Relaxed structures: P42/mnm GeO2(110) on Imma BaPbO3(001)

3 cells of GeO2(110) on 1 of BaPbO3(001), with [1-10] along [100]; the film is strained by −1.4% and −3.1% in the plane and +0.6% along its normal. The learned potential PET-MAD placed the film on the substrate, for up to three pairs of terminations. DFT then relaxed up to 6 Å on each side of the interface, with the rest of the substrate held and the rest of the film rigid, and the same atoms of each slab alone.

The interface (16 Ba, 36 Ge, 120 O and 16 Pb atoms), relaxed in r2SCAN+rVV10:
188
Lattice="6.0281 0 0 0 8.5071 0 0 0 56" pbc="T T F"
O 4.826 0.058 6.668
O 4.829 4.186 6.671
O 2.594 6.374 7.343
Ba 6.019 2.122 7.706
Ba 5.963 6.376 7.672
Pb 3.123 4.3 7.786
Pb 3.123 8.456 7.786
O 2.725 2.124 7.932
O 1.393 4.437 9.072
O 1.394 8.315 9.068
O 4.35 4.567 9.531
O 4.35 8.187 9.53
O 5.973 2.124 10.374
Pb 6.024 0.002 10.814
Ba 3.015 2.124 10.806
Pb 6.024 4.249 10.815
Ba 2.928 6.376 10.841
O 0.153 6.38 11.181
O 1.507 0.311 12.349
O 4.521 0.311 12.349
O 1.507 3.943 12.349
O 4.521 3.943 12.349
O 3.014 6.38 13.47
Ba 0 2.127 13.849
Pb 3.014 0 13.876
Pb 3.014 4.253 13.876
Ba 0 6.38 13.903
O 3.014 2.127 14.283
O 1.507 4.564 15.404
O 4.521 4.564 15.404
O 1.507 8.196 15.404
O 4.521 8.196 15.404
O 0 2.127 16.525
Pb 0 0 16.932
Pb 0 4.253 16.932
Ba 3.014 6.38 16.904
Ba 3.014 2.127 16.959
O 0 6.38 17.338
O 1.507 0.311 18.459
O 4.521 0.311 18.459
O 1.507 3.943 18.459
O 4.521 3.943 18.459
O 3.014 6.38 19.58
Pb 3.014 0 19.987
Ba 0 2.127 19.96
Pb 3.014 4.253 19.987
Ba 0 6.38 20.014
O 3.014 2.127 20.393
O 1.507 4.564 21.514
O 4.521 4.564 21.514
O 1.507 8.196 21.514
O 4.521 8.196 21.514
O 0 2.127 22.635
Pb 0 0 23.042
Pb 0 4.253 23.042
Ba 3.014 6.38 23.015
Ba 3.014 2.127 23.069
O 0 6.38 23.448
O 1.507 0.311 24.569
O 4.521 0.311 24.569
O 1.507 3.943 24.569
O 4.521 3.943 24.569
O 3.025 6.381 25.773
Pb 3.007 0.011 26.082
Ba 0.024 2.127 26.051
Pb 3.007 4.244 26.082
Ba 6.016 6.381 26.205
O 3.132 2.127 26.372
O 1.417 4.343 27.518
O 1.417 8.419 27.518
O 4.394 4.569 27.79
O 4.394 8.194 27.791
O 5.728 2.128 28.676
Ba 3.016 2.129 29.015
O 0.273 6.382 29.119
Ba 2.879 6.381 29.056
Pb 5.982 0.044 29.178
Pb 5.982 4.213 29.177
O 1.597 0.453 30.417
O 1.596 3.806 30.417
O 4.541 0.648 31.056
O 4.547 3.609 31.057
O 4.448 6.383 31.16
Ge 1.509 0.686 32.231
O 2.698 2.128 32.22
Ge 1.512 3.573 32.232
O 0.351 2.131 32.263
Ge 4.549 2.128 32.272
O 0.329 5.018 32.333
Ge 4.503 4.99 32.331
O 0.327 7.747 32.336
Ge 4.502 7.776 32.332
O 2.654 5.026 32.385
O 2.654 7.742 32.386
Ge 1.473 6.383 32.642
O 4.521 0.718 33.545
O 4.523 3.539 33.543
O 4.527 6.383 33.624
O 1.505 0.702 34.228
O 1.508 3.556 34.228
O 1.478 6.384 34.383
Ge 1.5 2.129 35.429
Ge 4.515 0.713 35.465
O 3.338 2.13 35.476
O 5.691 2.129 35.478
Ge 4.516 3.547 35.465
Ge 1.5 4.932 35.54
O 3.336 4.957 35.492
O 5.693 4.958 35.499
Ge 4.515 6.383 35.495
Ge 1.5 7.835 35.54
O 3.335 7.809 35.492
O 5.693 7.809 35.498
O 1.495 0.712 36.717
O 1.495 3.548 36.717
O 1.495 6.383 36.717
O 4.511 0.712 37.398
O 4.511 3.548 37.398
O 4.511 6.383 37.398
Ge 1.496 0.712 38.623
O 0.32 2.126 38.623
O 2.671 2.134 38.62
Ge 4.51 2.13 38.623
Ge 1.496 3.547 38.623
O 0.32 4.962 38.623
O 2.671 4.97 38.62
Ge 4.51 4.966 38.623
Ge 1.496 6.383 38.623
O 0.32 7.797 38.623
O 2.671 7.806 38.62
Ge 4.51 7.801 38.623
O 4.509 0.712 39.847
O 4.509 3.548 39.847
O 4.509 6.383 39.847
O 1.497 0.712 40.528
O 1.497 3.548 40.528
O 1.497 6.383 40.528
Ge 4.51 0.712 41.754
Ge 1.496 2.13 41.753
O 3.334 2.126 41.754
O 5.686 2.134 41.75
Ge 4.51 3.547 41.754
Ge 1.496 4.966 41.753
O 3.334 4.962 41.754
O 5.686 4.97 41.75
Ge 4.51 6.383 41.754
Ge 1.496 7.801 41.753
O 3.334 7.797 41.754
O 5.686 7.806 41.75
O 1.495 0.712 42.977
O 1.495 3.548 42.977
O 1.495 6.383 42.977
O 4.511 0.712 43.659
O 4.511 3.548 43.659
O 4.511 6.383 43.659
Ge 4.51 2.129 44.822
Ge 4.51 4.965 44.822
Ge 4.51 7.801 44.822
O 0.308 2.13 44.889
O 2.684 2.13 44.884
O 0.308 4.966 44.889
O 2.684 4.966 44.884
O 0.308 7.801 44.889
O 2.684 7.801 44.884
Ge 1.496 0.712 44.954
Ge 1.496 3.547 44.954
Ge 1.496 6.383 44.954
O 4.508 0.712 46.074
O 4.508 3.547 46.074
O 4.508 6.383 46.074
O 1.499 0.712 46.828
O 1.499 3.547 46.828
O 1.499 6.383 46.828
Ge 4.513 0.713 47.858
Ge 4.513 3.548 47.858
Ge 4.513 6.384 47.858
Ge 1.499 2.131 48.212
O 3.389 2.131 48.175
O 5.638 2.131 48.172
Ge 1.499 4.967 48.212
O 3.389 4.967 48.175
O 5.638 4.967 48.172
Ge 1.499 7.802 48.212
O 3.389 7.803 48.175
O 5.638 7.803 48.172
O 1.498 0.713 49.297
O 1.498 3.549 49.297
O 1.498 6.385 49.297

The strained slab of P42/mnm GeO2(110) alone (36 Ge and 72 O atoms), relaxed in r2SCAN+rVV10:
108
Lattice="6.0281 0 0 0 8.5071 0 0 0 32" pbc="T T F"
O 4.498 0.715 6.88
O 4.498 3.55 6.88
O 4.497 6.386 6.88
O 0.354 2.132 8.027
O 2.612 2.132 8.027
Ge 4.497 2.132 7.955
O 0.355 4.968 8.027
O 2.612 4.968 8.027
Ge 4.497 4.968 7.955
O 0.354 7.804 8.027
O 2.612 7.804 8.026
Ge 4.497 7.804 7.955
Ge 1.484 0.715 8.325
Ge 1.484 3.55 8.325
Ge 1.483 6.386 8.325
O 4.497 0.715 9.354
O 4.498 3.55 9.355
O 4.497 6.386 9.355
O 1.484 0.714 10.111
O 1.484 3.55 10.111
O 1.484 6.385 10.111
Ge 4.498 0.714 11.219
Ge 4.498 3.55 11.219
Ge 4.498 6.385 11.219
O 3.31 2.132 11.303
O 5.687 2.132 11.301
O 3.31 4.968 11.303
O 5.687 4.968 11.302
O 3.31 7.803 11.302
O 5.687 7.803 11.301
Ge 1.484 2.132 11.362
Ge 1.484 4.968 11.362
Ge 1.484 7.803 11.362
O 1.484 0.714 12.529
O 1.484 3.55 12.529
O 1.484 6.386 12.529
O 4.5 0.714 13.21
O 4.5 3.55 13.21
O 4.5 6.386 13.21
Ge 1.485 0.714 14.435
O 0.309 2.128 14.435
O 2.66 2.137 14.432
Ge 4.499 2.132 14.435
Ge 1.485 3.549 14.435
O 0.309 4.964 14.435
O 2.66 4.972 14.432
Ge 4.499 4.968 14.435
Ge 1.485 6.385 14.435
O 0.309 7.8 14.435
O 2.66 7.808 14.432
Ge 4.499 7.804 14.435
O 4.498 0.714 15.659
O 4.498 3.55 15.659
O 4.498 6.386 15.659
O 1.486 0.714 16.34
O 1.486 3.55 16.34
O 1.486 6.386 16.34
Ge 4.499 0.714 17.566
Ge 1.485 2.132 17.565
O 3.324 2.128 17.566
O 5.674 2.137 17.562
Ge 4.499 3.549 17.566
Ge 1.485 4.968 17.565
O 3.324 4.964 17.566
O 5.674 4.972 17.562
Ge 4.499 6.385 17.566
Ge 1.485 7.804 17.565
O 3.324 7.8 17.566
O 5.674 7.808 17.562
O 1.484 0.714 18.789
O 1.484 3.55 18.789
O 1.484 6.386 18.789
O 4.5 0.714 19.471
O 4.5 3.55 19.471
O 4.5 6.386 19.471
Ge 4.499 2.132 20.634
Ge 4.499 4.967 20.634
Ge 4.499 7.803 20.634
O 0.297 2.132 20.701
O 2.673 2.132 20.696
O 0.297 4.968 20.701
O 2.673 4.968 20.696
O 0.297 7.804 20.701
O 2.673 7.804 20.696
Ge 1.485 0.714 20.766
Ge 1.485 3.549 20.766
Ge 1.485 6.385 20.766
O 4.497 0.714 21.886
O 4.497 3.549 21.886
O 4.497 6.385 21.886
O 1.488 0.714 22.64
O 1.488 3.55 22.64
O 1.488 6.385 22.64
Ge 4.502 0.715 23.67
Ge 4.502 3.55 23.67
Ge 4.502 6.386 23.67
Ge 1.488 2.133 24.024
O 3.378 2.134 23.988
O 5.627 2.134 23.984
Ge 1.488 4.969 24.024
O 3.378 4.969 23.988
O 5.627 4.969 23.984
Ge 1.488 7.804 24.024
O 3.378 7.805 23.988
O 5.627 7.805 23.984
O 1.487 0.716 25.109
O 1.487 3.551 25.109
O 1.487 6.387 25.109
